Relaxed structures from a DFT study of the bcc W(110) / 15.1 O atoms per nm² / fcc Cu(111) junction

They can include metastable forms and reference structures, such as a clean host or a free molecule. Learned potentials proposed many of the starting structures, and made any amorphous part.

The stack (Cu87O15W70), relaxed in r2SCAN under constraints:
172
Lattice="8.8611 0 0 -2.2153 11.2348 0 0 0 34" pbc="T T F"
W 2.215 0 6.5
W 6.646 0 6.5
W 0 1.605 6.5
W 4.431 1.605 6.5
W 2.215 3.21 6.5
W 6.646 3.21 6.5
W 0 4.815 6.5
W 4.431 4.815 6.5
W 2.215 6.42 6.5
W 6.646 6.42 6.5
W 0 8.025 6.5
W 4.431 8.025 6.5
W 2.215 9.63 6.5
W 6.646 9.63 6.5
W 0 0 8.741
W 4.431 0 8.741
W 2.215 1.605 8.741
W 6.646 1.605 8.741
W 0 3.21 8.741
W 4.431 3.21 8.741
W 2.215 4.815 8.741
W 6.646 4.815 8.741
W 0 6.42 8.741
W 4.431 6.42 8.741
W 2.215 8.025 8.741
W 6.646 8.025 8.741
W 0 9.63 8.741
W 4.431 9.63 8.741
W -0.004 1.599 10.975
W 4.429 1.598 10.974
W 2.212 3.208 10.971
W 6.642 3.208 10.972
W -0.003 4.818 10.973
W 4.427 4.817 10.973
W 2.212 6.424 10.98
W 6.643 6.424 10.979
W -0.003 8.027 10.986
W 4.429 8.027 10.985
W 2.213 9.627 10.986
W 6.644 9.627 10.987
W -0.003 11.229 10.981
W 4.429 11.228 10.982
W 2.182 1.598 13.215
W 6.613 1.593 13.222
W -0.034 3.208 13.21
W 4.397 3.205 13.208
W 2.18 4.819 13.215
W 6.613 4.819 13.213
W -0.032 6.429 13.237
W 4.397 6.427 13.234
W 2.184 11.224 13.24
W 6.613 11.223 13.242
W 2.185 8.028 13.252
W 6.617 8.03 13.253
W -0.029 9.625 13.257
W 4.402 9.624 13.254
W -0.142 1.601 15.435
W 4.292 1.597 15.436
W 2.075 3.203 15.418
W 6.506 3.209 15.417
W -0.139 4.81 15.433
W 4.289 4.8 15.422
W 2.071 0.001 15.465
W 2.074 6.416 15.463
W 6.507 6.417 15.453
W -0.138 8.024 15.512
W 4.284 8.03 15.497
W 2.075 9.627 15.513
W 6.504 9.617 15.521
W 4.29 11.218 15.477
O 2.722 1.641 16.702
O 7.15 1.644 16.702
O 0.508 3.207 16.693
O 4.937 3.206 16.689
O 2.722 4.776 16.698
O 7.149 4.78 16.697
O 0.507 6.36 16.747
O 4.93 6.353 16.714
O 0.503 0.049 16.753
O 4.937 0.044 16.76
O 7.158 7.95 16.796
O 2.716 7.974 16.783
O 4.954 9.641 16.838
O 0.495 9.701 16.774
Cu 0.548 0.565 18.731
Cu 4.908 0.556 18.727
Cu 2.716 1.827 18.714
Cu 7.148 1.948 18.713
Cu 0.506 3.248 18.708
Cu 4.916 3.243 18.701
Cu 2.706 4.592 18.711
Cu 7.128 4.599 18.715
Cu 0.487 5.873 18.718
Cu 4.884 5.897 18.723
Cu 7.121 7.21 18.695
Cu 0.461 10.312 18.747
Cu 2.633 7.365 18.757
Cu 4.913 8.338 18.833
Cu 4.955 10.697 18.764
O 0.755 8.327 19.326
Cu 3.517 0.718 20.726
Cu 7.959 0.766 20.734
Cu 1.282 2.007 20.713
Cu 5.695 1.992 20.703
Cu 3.469 3.254 20.697
Cu 7.905 3.268 20.711
Cu 1.259 4.518 20.712
Cu 5.681 4.51 20.712
Cu -0.947 5.778 20.73
Cu 3.495 5.791 20.722
Cu 5.773 7.024 20.749
Cu -0.856 8.297 20.689
Cu 1.326 6.981 20.804
Cu 3.596 8.266 20.843
Cu 1.429 9.505 20.803
Cu 5.826 9.523 20.751
Cu 3.575 10.737 20.772
Cu -0.875 10.77 20.789
Cu 2.081 0.785 22.824
Cu 6.513 0.787 22.818
Cu -0.145 2.029 22.799
Cu 4.281 2.021 22.795
Cu 2.063 3.262 22.791
Cu 6.49 3.263 22.791
Cu -0.158 4.513 22.801
Cu 4.274 4.506 22.794
Cu 2.069 5.746 22.81
Cu 6.495 5.747 22.809
Cu -0.146 7.004 22.815
Cu 4.309 6.99 22.835
Cu 2.094 8.248 22.845
Cu 6.538 8.26 22.791
Cu -0.125 9.508 22.817
Cu 4.317 9.513 22.839
Cu 2.089 10.758 22.812
Cu 6.517 10.77 22.82
Cu 0.627 0.761 24.869
Cu 5.057 0.761 24.869
Cu 2.842 2.01 24.869
Cu 7.273 2.01 24.869
Cu 0.627 3.258 24.869
Cu 5.057 3.258 24.869
Cu 2.842 4.506 24.869
Cu 7.273 4.506 24.869
Cu 0.627 5.755 24.869
Cu 5.057 5.755 24.869
Cu 2.842 7.003 24.869
Cu 7.273 7.003 24.869
Cu 0.627 8.251 24.869
Cu 5.057 8.251 24.869
Cu -1.588 9.499 24.869
Cu 2.842 9.499 24.869
Cu 0.627 10.748 24.869
Cu 5.057 10.748 24.869
Cu 3.609 0.761 26.934
Cu 8.039 0.761 26.934
Cu 1.394 2.01 26.934
Cu 5.824 2.01 26.934
Cu 3.609 3.258 26.934
Cu 8.039 3.258 26.934
Cu 1.394 4.506 26.934
Cu 5.824 4.506 26.934
Cu -0.822 5.755 26.934
Cu 3.609 5.755 26.934
Cu 1.394 7.003 26.934
Cu 5.824 7.003 26.934
Cu -0.822 8.251 26.934
Cu 3.609 8.251 26.934
Cu 1.394 9.499 26.934
Cu 5.824 9.499 26.934
Cu -0.822 10.748 26.934
Cu 3.609 10.748 26.934

The stack (Cu90O15W70), relaxed in r2SCAN under constraints:
175
Lattice="8.8611 0 0 -2.2153 11.2348 0 0 0 34" pbc="T T F"
W 2.215 0 6.5
W 6.646 0 6.5
W 0 1.605 6.5
W 4.431 1.605 6.5
W 2.215 3.21 6.5
W 6.646 3.21 6.5
W 0 4.815 6.5
W 4.431 4.815 6.5
W 2.215 6.42 6.5
W 6.646 6.42 6.5
W 0 8.025 6.5
W 4.431 8.025 6.5
W 2.215 9.63 6.5
W 6.646 9.63 6.5
W 0 0 8.741
W 4.431 0 8.741
W 2.215 1.605 8.741
W 6.646 1.605 8.741
W 0 3.21 8.741
W 4.431 3.21 8.741
W 2.215 4.815 8.741
W 6.646 4.815 8.741
W 0 6.42 8.741
W 4.431 6.42 8.741
W 2.215 8.025 8.741
W 6.646 8.025 8.741
W 0 9.63 8.741
W 4.431 9.63 8.741
W 2.213 0.004 10.999
W 6.643 0.004 10.99
W -0.004 1.604 10.997
W 4.427 1.604 10.993
W 2.207 3.2 10.995
W 6.64 3.208 10.979
W 0.002 4.82 10.971
W 4.42 4.807 10.985
W 2.216 6.424 10.958
W 6.643 6.42 10.967
W 0.003 8.034 10.968
W 4.43 8.027 10.966
W 2.217 9.641 10.979
W 6.646 9.633 10.977
W 6.592 1.603 13.247
W -0.064 3.225 13.224
W 2.197 4.804 13.233
W 6.606 4.816 13.221
W -0.022 6.413 13.202
W 4.41 6.422 13.196
W 2.198 8.02 13.198
W 6.634 8.021 13.2
W -0.012 9.623 13.237
W 4.405 9.623 13.227
W 4.416 0.001 13.279
W 2.232 1.594 13.251
W 4.409 3.185 13.266
W 6.606 11.21 13.251
O 1.663 1.626 15.27
W -0.281 1.676 15.389
W 6.546 6.436 15.442
W 2.093 6.495 15.437
W -0.118 7.975 15.445
W 4.347 7.993 15.444
W 6.465 3.268 15.482
W 2.175 3.51 15.475
W -0.132 4.847 15.469
W 4.341 4.921 15.451
W 2.141 9.528 15.489
W 6.567 9.578 15.475
W 4.353 11.14 15.501
W 4.396 1.417 15.626
W -0.013 10.995 15.633
O 7.148 1.627 16.73
O 4.879 3.282 16.743
O 7.165 4.883 16.747
O 2.771 4.984 16.738
O 0.536 6.432 16.73
O 4.995 6.461 16.745
O 7.196 7.96 16.738
O 5.001 9.501 16.742
O 0.582 3.418 16.774
O 2.792 7.958 16.752
O 0.591 9.402 16.795
O 2.871 10.967 16.824
O -1.618 10.908 16.867
O 3.005 1.015 17.058
Cu 0.567 3.961 18.806
Cu 4.989 3.959 18.83
Cu 2.783 5.241 18.816
Cu 7.207 5.223 18.797
Cu 0.563 6.516 18.789
Cu 4.995 6.519 18.792
Cu 2.787 7.814 18.804
Cu 7.212 7.809 18.791
Cu 0.58 9.086 18.837
Cu 5.008 9.098 18.81
Cu -1.641 10.357 18.844
Cu 2.811 0.359 18.922
Cu 2.815 10.355 18.861
Cu 7.218 0.332 19.002
Cu 0.554 1.547 19.023
Cu 7.208 2.742 18.95
Cu 2.771 2.774 18.988
Cu 5.007 1.549 19.054
Cu 1.333 5.298 20.84
Cu 5.769 5.301 20.84
Cu -0.884 6.544 20.823
Cu 3.55 6.547 20.836
Cu 1.335 7.784 20.838
Cu 5.765 7.786 20.83
Cu 1.355 0.279 20.95
Cu 3.563 4.067 20.907
Cu 7.993 4.065 20.887
Cu -0.876 9.03 20.851
Cu 3.558 9.033 20.856
Cu 1.344 10.279 20.895
Cu 5.789 10.264 20.915
Cu 5.765 0.28 20.987
Cu 3.539 1.548 21.006
Cu 7.979 1.551 21.002
Cu 1.328 2.818 20.965
Cu 5.77 2.822 20.968
Cu -0.106 5.304 22.947
Cu 2.108 6.541 22.939
Cu 6.54 6.542 22.936
Cu -0.107 7.782 22.939
Cu 4.324 7.783 22.941
Cu 4.307 0.283 23.003
Cu 8.745 0.284 22.993
Cu 2.084 1.547 23.005
Cu 6.52 1.548 23.007
Cu -0.122 2.81 22.995
Cu 4.31 2.808 22.996
Cu 2.104 4.061 22.972
Cu 6.537 4.062 22.97
Cu 4.327 5.304 22.951
Cu 2.107 9.023 22.951
Cu 6.541 9.019 22.957
Cu -0.112 10.265 22.976
Cu 4.321 10.265 22.98
Cu 2.864 0.293 25.03
Cu 7.295 0.293 25.03
Cu 0.649 1.542 25.03
Cu 5.079 1.542 25.03
Cu 2.864 2.79 25.03
Cu 7.295 2.79 25.03
Cu 0.649 4.038 25.03
Cu 5.079 4.038 25.03
Cu 2.864 5.287 25.03
Cu 7.295 5.287 25.03
Cu 0.649 6.535 25.03
Cu 5.079 6.535 25.03
Cu 2.864 7.783 25.03
Cu 7.295 7.783 25.03
Cu 0.649 9.032 25.03
Cu 5.079 9.032 25.03
Cu -1.566 10.28 25.03
Cu 2.864 10.28 25.03
Cu 1.416 0.293 27.095
Cu 5.846 0.293 27.095
Cu 3.631 1.542 27.095
Cu 8.061 1.542 27.095
Cu 1.416 2.79 27.095
Cu 5.846 2.79 27.095
Cu 3.631 4.038 27.095
Cu 8.061 4.038 27.095
Cu 1.416 5.287 27.095
Cu 5.846 5.287 27.095
Cu -0.8 6.535 27.095
Cu 3.631 6.535 27.095
Cu 1.416 7.783 27.095
Cu 5.846 7.783 27.095
Cu -0.8 9.032 27.095
Cu 3.631 9.032 27.095
Cu 1.416 10.28 27.095
Cu 5.846 10.28 27.095

One of the parted halves (O15W69), relaxed in r2SCAN with the first 28 atoms held:
84
Lattice="8.8611 0 0 -2.2153 11.2348 0 0 0 34" pbc="T T F"
W 2.215 0 6.5
W 6.646 0 6.5
W 0 1.605 6.5
W 4.431 1.605 6.5
W 2.215 3.21 6.5
W 6.646 3.21 6.5
W 0 4.815 6.5
W 4.431 4.815 6.5
W 2.215 6.42 6.5
W 6.646 6.42 6.5
W 0 8.025 6.5
W 4.431 8.025 6.5
W 2.215 9.63 6.5
W 6.646 9.63 6.5
W 0 0 8.741
W 4.431 0 8.741
W 2.215 1.605 8.741
W 6.646 1.605 8.741
W 0 3.21 8.741
W 4.431 3.21 8.741
W 2.215 4.815 8.741
W 6.646 4.815 8.741
W 0 6.42 8.741
W 4.431 6.42 8.741
W 2.215 8.025 8.741
W 6.646 8.025 8.741
W 0 9.63 8.741
W 4.431 9.63 8.741
W 2.227 0.003 10.976
W 6.655 0.002 10.972
W 0.011 1.613 10.99
W 4.438 1.604 10.975
W 2.222 3.212 10.988
W 6.652 3.21 10.979
W 0.009 4.817 10.999
W 4.414 4.818 10.962
W 2.219 6.417 10.993
W 6.65 6.427 10.98
W 0.009 8.017 10.99
W 4.439 8.029 10.974
W 2.225 9.628 10.982
W 6.653 9.627 10.971
W 4.472 0.028 13.221
W 6.707 1.612 13.229
W 4.45 3.206 13.219
W 6.583 4.816 13.156
W 4.452 6.419 13.24
W 2.242 8.032 13.225
W 6.691 8.017 13.24
W 0.044 9.632 13.21
W 4.461 9.63 13.229
W -2.181 11.208 13.203
W 2.229 1.62 13.254
W 0.07 3.227 13.258
W 2.256 4.805 13.285
W 0.049 6.405 13.294
O -0.851 4.837 14.607
W 0.129 1.422 15.444
W 4.542 1.659 15.405
W 4.548 4.8 15.412
W 4.516 8.015 15.447
W 0.139 11.211 15.446
W 6.736 0.014 15.47
W 6.905 3.154 15.459
W 2.252 6.419 15.501
W 6.844 6.551 15.523
W 0.115 8.129 15.479
W 6.75 9.626 15.457
W 2.335 9.656 15.465
W 1.899 3.412 15.803
O -0.17 3.093 16.472
O 3.715 3.242 16.521
O 6.252 4.808 16.505
O 3.954 0.036 16.623
O 1.734 1.532 16.648
O 6.146 1.722 16.635
O 1.545 5.04 16.636
O 3.912 6.391 16.611
O 1.737 8.094 16.65
O 3.936 9.631 16.641
O -0.535 6.771 16.703
O 6.093 8.006 16.662
O -0.533 9.699 16.682
O 6.107 11.187 16.686

One of the parted halves (O14W69), relaxed in r2SCAN with the first 28 atoms held:
83
Lattice="8.8611 0 0 -2.2153 11.2348 0 0 0 34" pbc="T T F"
W 2.215 0 6.5
W 6.646 0 6.5
W 0 1.605 6.5
W 4.431 1.605 6.5
W 2.215 3.21 6.5
W 6.646 3.21 6.5
W 0 4.815 6.5
W 4.431 4.815 6.5
W 2.215 6.42 6.5
W 6.646 6.42 6.5
W 0 8.025 6.5
W 4.431 8.025 6.5
W 2.215 9.63 6.5
W 6.646 9.63 6.5
W 0 0 8.741
W 4.431 0 8.741
W 2.215 1.605 8.741
W 6.646 1.605 8.741
W 0 3.21 8.741
W 4.431 3.21 8.741
W 2.215 4.815 8.741
W 6.646 4.815 8.741
W 0 6.42 8.741
W 4.431 6.42 8.741
W 2.215 8.025 8.741
W 6.646 8.025 8.741
W 0 9.63 8.741
W 4.431 9.63 8.741
W 2.212 0.003 10.965
W 6.641 0.002 10.979
W -0.005 1.618 10.987
W 4.427 1.607 10.972
W 2.216 3.207 10.983
W 6.637 3.216 10.987
W -0.01 4.814 10.992
W 4.434 4.812 10.987
W 2.216 6.418 10.973
W 6.634 6.418 10.983
W -0.007 8.014 10.986
W 4.43 8.02 10.976
W 2.212 9.631 10.97
W 6.639 9.627 10.976
W 4.419 0.006 13.216
W 2.184 1.61 13.222
W 6.627 1.594 13.22
W 4.418 3.221 13.246
W 2.168 4.81 13.228
W -0.03 6.416 13.208
W 4.406 6.408 13.225
W 2.182 8.022 13.214
W 4.408 9.594 13.222
W -0.022 9.655 13.201
W 6.616 11.222 13.209
W -0.033 3.206 13.252
W 6.66 4.831 13.302
W 6.638 8 13.261
W 2.14 0.015 15.443
W 4.361 1.607 15.425
W 4.321 4.817 15.415
W 2.011 6.426 15.426
W 4.354 7.948 15.418
W -0.076 8.202 15.419
W 6.54 9.648 15.443
W -0.085 1.531 15.453
W 2.044 3.134 15.51
W 2.164 9.634 15.453
W 4.347 11.223 15.457
W 6.658 3.261 15.551
W 6.971 6.259 15.777
O 0.146 6.413 16.312
O 2.565 4.829 16.525
O 5.16 6.385 16.546
O 4.955 0.008 16.63
O 2.781 1.591 16.631
O 7.16 1.553 16.642
O 4.977 3.205 16.604
O 2.73 7.978 16.602
O 4.941 9.594 16.616
O 0.558 2.935 16.673
O 7.272 4.615 16.683
O 7.192 8.103 16.654
O 0.559 9.67 16.656
O -1.659 11.186 16.658

One of the parted halves (Cu90O), relaxed in r2SCAN with the first 36 atoms held:
91
Lattice="8.8611 0 0 -2.2153 11.2348 0 0 0 34" pbc="T T F"
Cu 3.989 0.175 24.952
Cu 8.42 0.175 24.952
Cu 1.774 1.423 24.952
Cu 6.204 1.423 24.952
Cu -0.441 2.671 24.952
Cu 3.989 2.671 24.952
Cu 1.774 3.92 24.952
Cu 6.204 3.92 24.952
Cu -0.441 5.168 24.952
Cu 3.989 5.168 24.952
Cu 1.774 6.416 24.952
Cu 6.204 6.416 24.952
Cu -0.441 7.665 24.952
Cu 3.989 7.665 24.952
Cu 1.774 8.913 24.952
Cu 6.204 8.913 24.952
Cu -0.441 10.161 24.952
Cu 3.989 10.161 24.952
Cu 2.541 0.175 27.017
Cu 6.971 0.175 27.017
Cu 0.325 1.423 27.017
Cu 4.756 1.423 27.017
Cu 2.541 2.671 27.017
Cu 6.971 2.671 27.017
Cu 0.325 3.92 27.017
Cu 4.756 3.92 27.017
Cu 2.541 5.168 27.017
Cu 6.971 5.168 27.017
Cu 0.325 6.416 27.017
Cu 4.756 6.416 27.017
Cu 2.541 7.665 27.017
Cu 6.971 7.665 27.017
Cu 0.325 8.913 27.017
Cu 4.756 8.913 27.017
Cu -1.89 10.161 27.017
Cu 2.541 10.161 27.017
O 5.364 5.172 17.644
Cu 6.17 3.854 18.699
Cu 3.82 5.168 18.699
Cu 6.174 6.487 18.699
Cu 3.915 0.165 18.802
Cu 8.348 0.173 18.804
Cu 1.69 1.417 18.8
Cu 6.133 1.397 18.809
Cu 3.883 2.63 18.816
Cu -0.503 2.654 18.808
Cu 1.676 3.908 18.808
Cu -0.479 5.17 18.82
Cu 1.676 6.431 18.805
Cu -0.501 7.689 18.808
Cu 3.885 7.705 18.813
Cu 1.693 8.922 18.798
Cu 6.134 8.943 18.809
Cu -0.512 10.172 18.802
Cu 3.915 10.168 18.8
Cu 2.466 0.179 20.846
Cu 4.68 1.426 20.842
Cu 2.46 2.677 20.844
Cu 6.883 2.686 20.807
Cu 4.677 3.925 20.812
Cu 2.477 5.172 20.806
Cu 6.882 5.171 20.815
Cu 0.236 6.424 20.849
Cu 4.679 6.414 20.812
Cu 2.462 7.667 20.842
Cu 6.884 7.655 20.808
Cu 0.253 8.925 20.848
Cu 4.681 8.913 20.843
Cu 2.468 10.165 20.846
Cu 6.901 0.174 20.851
Cu 0.251 1.423 20.852
Cu 0.236 3.923 20.85
Cu -1.961 10.168 20.85
Cu 1.012 0.176 22.906
Cu 5.441 0.181 22.899
Cu 3.226 1.428 22.899
Cu 7.653 1.433 22.891
Cu 1.01 2.677 22.897
Cu 5.44 2.679 22.889
Cu 3.228 3.926 22.891
Cu 7.65 3.924 22.894
Cu 1.017 5.172 22.888
Cu 5.439 5.171 22.887
Cu -1.21 6.417 22.893
Cu 3.228 6.418 22.89
Cu 1.01 7.665 22.893
Cu 5.441 7.663 22.889
Cu -1.208 8.908 22.888
Cu 3.226 8.916 22.898
Cu 1.011 10.165 22.903
Cu 5.443 10.161 22.899

One of the parted halves (CuO15W69), relaxed in r2SCAN with the first 28 atoms held:
85
Lattice="8.8611 0 0 -2.2153 11.2348 0 0 0 34" pbc="T T F"
W 2.215 0 6.5
W 6.646 0 6.5
W 0 1.605 6.5
W 4.431 1.605 6.5
W 2.215 3.21 6.5
W 6.646 3.21 6.5
W 0 4.815 6.5
W 4.431 4.815 6.5
W 2.215 6.42 6.5
W 6.646 6.42 6.5
W 0 8.025 6.5
W 4.431 8.025 6.5
W 2.215 9.63 6.5
W 6.646 9.63 6.5
W 0 0 8.741
W 4.431 0 8.741
W 2.215 1.605 8.741
W 6.646 1.605 8.741
W 0 3.21 8.741
W 4.431 3.21 8.741
W 2.215 4.815 8.741
W 6.646 4.815 8.741
W 0 6.42 8.741
W 4.431 6.42 8.741
W 2.215 8.025 8.741
W 6.646 8.025 8.741
W 0 9.63 8.741
W 4.431 9.63 8.741
W -0.009 1.606 10.993
W 4.423 1.598 10.975
W 2.203 3.205 10.979
W 6.647 3.204 10.978
W -0.006 4.814 11.003
W 4.439 4.812 10.956
W 2.205 6.423 10.985
W 6.643 6.419 10.979
W -0.01 8.016 10.995
W 4.421 8.027 10.975
W 2.206 9.628 10.976
W 6.637 9.625 10.982
W -0.01 11.232 10.977
W 4.421 11.234 10.978
W 4.391 0.001 13.235
W 8.82 0.002 13.229
W 2.17 1.604 13.239
W 6.621 1.601 13.225
W 4.386 3.202 13.218
W 2.276 4.82 13.166
W 6.59 4.802 13.212
W 4.408 6.429 13.228
W 2.156 8.031 13.235
W 6.618 8.024 13.232
W -0.038 9.636 13.233
W 4.394 9.627 13.219
W -0.041 3.226 13.305
W -0.069 6.415 13.302
O 0.865 4.809 14.634
W 6.549 3.16 15.398
W 4.275 4.823 15.439
W 4.315 8.043 15.411
W -0.117 1.543 15.509
W 4.341 1.63 15.465
W 2.032 3.077 15.498
W 6.629 6.222 15.545
W 2.022 6.547 15.494
W -0.141 8.087 15.509
W 2.101 9.636 15.475
W 6.531 9.632 15.469
W -0.114 11.22 15.477
W 4.312 11.216 15.47
O 7.292 4.788 16.533
O 4.942 3.278 16.62
O 2.591 4.818 16.554
O 4.963 6.415 16.582
O 7.094 8.001 16.636
O 4.917 9.624 16.64
O 4.927 0.017 16.65
O 2.759 1.617 16.667
O 7.121 1.573 16.653
O 2.759 7.998 16.654
O 0.532 9.663 16.7
O -1.699 11.167 16.697
O 0.546 2.933 16.787
O 0.529 6.665 16.772
Cu 0.218 4.784 17.265

One of the parted halves (Cu89), relaxed in r2SCAN with the first 36 atoms held:
89
Lattice="8.8611 0 0 -2.2153 11.2348 0 0 0 34" pbc="T T F"
Cu 3.989 0.175 24.952
Cu 8.42 0.175 24.952
Cu 1.774 1.423 24.952
Cu 6.204 1.423 24.952
Cu -0.441 2.671 24.952
Cu 3.989 2.671 24.952
Cu 1.774 3.92 24.952
Cu 6.204 3.92 24.952
Cu -0.441 5.168 24.952
Cu 3.989 5.168 24.952
Cu 1.774 6.416 24.952
Cu 6.204 6.416 24.952
Cu -0.441 7.665 24.952
Cu 3.989 7.665 24.952
Cu 1.774 8.913 24.952
Cu 6.204 8.913 24.952
Cu -0.441 10.161 24.952
Cu 3.989 10.161 24.952
Cu 2.541 0.175 27.017
Cu 6.971 0.175 27.017
Cu 0.325 1.423 27.017
Cu 4.756 1.423 27.017
Cu 2.541 2.671 27.017
Cu 6.971 2.671 27.017
Cu 0.325 3.92 27.017
Cu 4.756 3.92 27.017
Cu 2.541 5.168 27.017
Cu 6.971 5.168 27.017
Cu 0.325 6.416 27.017
Cu 4.756 6.416 27.017
Cu 2.541 7.665 27.017
Cu 6.971 7.665 27.017
Cu 0.325 8.913 27.017
Cu 4.756 8.913 27.017
Cu -1.89 10.161 27.017
Cu 2.541 10.161 27.017
Cu 3.907 0.173 18.809
Cu 8.34 0.173 18.808
Cu 1.69 1.418 18.836
Cu 6.122 1.41 18.803
Cu 3.938 2.659 18.835
Cu 8.306 2.659 18.834
Cu 6.122 3.917 18.808
Cu -0.559 5.179 18.828
Cu 3.935 5.173 18.836
Cu 1.689 6.413 18.834
Cu 6.119 6.425 18.802
Cu -0.523 7.664 18.805
Cu 3.905 7.659 18.806
Cu 1.693 8.909 18.805
Cu 6.125 8.915 18.807
Cu -0.52 10.159 18.808
Cu 3.909 10.156 18.807
Cu 0.247 1.435 20.844
Cu 2.451 2.693 20.811
Cu 0.276 3.924 20.794
Cu 4.665 3.92 20.849
Cu 2.454 5.153 20.817
Cu 0.246 6.409 20.843
Cu 2.461 7.657 20.849
Cu 6.886 7.666 20.847
Cu 0.238 8.916 20.849
Cu 4.674 8.915 20.846
Cu -1.976 10.164 20.85
Cu 2.456 10.156 20.847
Cu 2.459 0.184 20.852
Cu 6.885 0.176 20.85
Cu 4.674 1.421 20.854
Cu 6.891 2.677 20.857
Cu 6.891 5.167 20.855
Cu 4.675 6.418 20.854
Cu 1.005 0.178 22.899
Cu 5.435 0.174 22.903
Cu 3.22 1.43 22.899
Cu 7.656 1.424 22.901
Cu 1.009 2.677 22.889
Cu 5.441 2.673 22.902
Cu 3.221 3.92 22.894
Cu 7.666 3.924 22.896
Cu 1.011 5.168 22.89
Cu 5.442 5.168 22.902
Cu -1.206 6.422 22.901
Cu 3.224 6.413 22.901
Cu 1.007 7.667 22.898
Cu 5.438 7.668 22.902
Cu -1.211 8.916 22.901
Cu 3.222 8.912 22.9
Cu 1.006 10.166 22.901
Cu 5.434 10.162 22.902

One of the parted halves (O15W69), relaxed in r2SCAN with the first 28 atoms held:
84
Lattice="8.8611 0 0 -2.2153 11.2348 0 0 0 34" pbc="T T F"
W 2.215 0 6.5
W 6.646 0 6.5
W 0 1.605 6.5
W 4.431 1.605 6.5
W 2.215 3.21 6.5
W 6.646 3.21 6.5
W 0 4.815 6.5
W 4.431 4.815 6.5
W 2.215 6.42 6.5
W 6.646 6.42 6.5
W 0 8.025 6.5
W 4.431 8.025 6.5
W 2.215 9.63 6.5
W 6.646 9.63 6.5
W 0 0 8.741
W 4.431 0 8.741
W 2.215 1.605 8.741
W 6.646 1.605 8.741
W 0 3.21 8.741
W 4.431 3.21 8.741
W 2.215 4.815 8.741
W 6.646 4.815 8.741
W 0 6.42 8.741
W 4.431 6.42 8.741
W 2.215 8.025 8.741
W 6.646 8.025 8.741
W 0 9.63 8.741
W 4.431 9.63 8.741
W 6.635 0.005 10.99
W -0.004 1.602 10.978
W 4.423 1.606 10.988
W 2.232 3.213 10.963
W 6.639 3.211 10.998
W -0.006 4.819 10.981
W 4.431 4.811 10.991
W 2.208 6.421 10.973
W 6.641 6.412 10.993
W -0.007 8.022 10.98
W 4.424 8.019 10.975
W 2.203 9.632 10.979
W 6.64 9.629 10.968
W -0.006 11.233 10.976
W 8.806 0.009 13.228
W 2.195 1.591 13.221
W 0.065 3.211 13.157
W 2.195 4.805 13.238
W -0.046 6.416 13.243
W 4.413 6.422 13.225
W 2.175 8.005 13.217
W 6.617 8.045 13.224
W -0.031 9.64 13.23
W 4.392 9.614 13.195
W 4.416 0.009 13.253
W 6.576 1.621 13.259
W 4.391 3.199 13.282
W 6.601 4.802 13.298
O 7.502 3.236 14.613
W 2.118 0.031 15.411
W 2.101 3.182 15.413
W 2.132 6.392 15.448
W 4.307 11.067 15.436
W -0.245 1.548 15.463
W 4.39 4.84 15.491
W -0.2 4.942 15.517
W 6.537 6.531 15.486
W -0.101 8.041 15.471
W 4.312 8.027 15.45
W 2.086 9.593 15.451
W 6.56 9.653 15.468
W 4.746 1.82 15.802
O 6.83 1.483 16.477
O 2.935 1.631 16.519
O 0.398 3.204 16.508
O 0.511 0.124 16.641
O 5.106 3.436 16.626
O 2.729 4.769 16.614
O 0.548 6.413 16.649
O 2.708 7.994 16.638
O 0.506 9.657 16.638
O 2.7 11.159 16.635
O 7.191 5.172 16.706
O 4.923 6.476 16.664
O 7.186 8.12 16.689
O 4.951 9.58 16.671
